Relaxed surfaces of NbSnNi2 (Fm-3m)

Miller indices refer to the conventional cell with roughly a = 6.2 Å. A slab's termination, or an adsorbate's site, needn't be the most stable one. Unless it was free, the lattice is the bulk crystal's, which may come from another functional.

A (110) slab (4 Nb, 8 Ni and 4 Sn atoms), relaxed in r2SCAN:
16
Lattice="4.348 0 0 0 6.1489 0 0 0 21.3019" pbc="T T F"
Sn 0 3.074 7.073
Nb 0 0 7.415
Ni 2.174 1.382 7.625
Ni 2.174 4.767 7.625
Ni 0 1.566 9.327
Ni 0 4.583 9.327
Nb 2.174 3.074 9.516
Sn 2.174 0 9.759
Sn 0 3.074 11.543
Nb 0 0 11.786
Ni 2.174 1.509 11.975
Ni 2.174 4.64 11.975
Ni 0 1.693 13.677
Ni 0 4.456 13.677
Nb 2.174 3.074 13.887
Sn 2.174 0 14.229

A (110) slab with H added as an adsorbate (1 H, 8 Nb, 16 Ni and 8 Sn atoms), relaxed in r2SCAN with the first 16 atoms held:
33
Lattice="4.348 6.1489 0 -4.348 6.1489 0 0 0 21.3019" pbc="T T F"
Sn 0 3.074 5.823
Sn 0 9.223 5.823
Nb 0 0 6.165
Nb 0 6.149 6.165
Ni -2.174 4.767 6.375
Ni 2.174 4.767 6.375
Ni -2.174 7.531 6.375
Ni 2.174 7.531 6.375
Ni 0 1.566 8.077
Ni 0 4.583 8.077
Ni 0 7.715 8.077
Ni 0 10.732 8.077
Nb -2.174 3.074 8.266
Nb 2.174 3.074 8.266
Sn -2.174 6.149 8.509
Sn 2.174 6.149 8.509
Sn 0 3.074 10.283
Sn 0 9.223 10.286
Nb 0 6.155 10.529
Nb 0 12.291 10.529
Ni -2.166 4.616 10.739
Ni 2.166 4.616 10.739
Ni -2.181 7.682 10.739
Ni 2.181 7.682 10.739
Ni 0 1.667 12.425
Ni 0 4.482 12.425
Ni 0 7.878 12.44
Ni 0 10.569 12.44
Nb -2.162 9.223 12.667
Nb 2.162 9.223 12.667
Sn -2.174 6.149 12.969
Sn 2.174 6.149 12.969
H 0 3.074 13.447

A (110) slab with N added as an adsorbate (1 N, 8 Nb, 16 Ni and 8 Sn atoms), relaxed in r2SCAN with the first 16 atoms held:
33
Lattice="4.348 6.1489 0 -4.348 6.1489 0 0 0 21.3019" pbc="T T F"
Sn 0 3.074 5.823
Sn 0 9.223 5.823
Nb 0 0 6.165
Nb 0 6.149 6.165
Ni -2.174 4.767 6.375
Ni 2.174 4.767 6.375
Ni -2.174 7.531 6.375
Ni 2.174 7.531 6.375
Ni 0 1.566 8.077
Ni 0 4.583 8.077
Ni 0 7.715 8.077
Ni 0 10.732 8.077
Nb -2.174 3.074 8.266
Nb 2.174 3.074 8.266
Sn -2.174 6.149 8.509
Sn 2.174 6.149 8.509
Sn 0 3.074 10.269
Sn 0 9.223 10.359
Nb 0 6.23 10.472
Nb 0 12.217 10.472
Ni -2.143 4.51 10.737
Ni 2.143 4.51 10.737
Ni -2.205 7.787 10.737
Ni 2.205 7.787 10.737
Ni 0 1.382 12.365
Ni 0 4.767 12.365
Ni 0 7.825 12.484
Ni 0 10.622 12.484
Nb -1.938 3.074 12.785
Nb 1.938 3.074 12.785
Sn -2.174 6.149 12.878
Sn 2.174 6.149 12.878
N 0 3.074 13.417
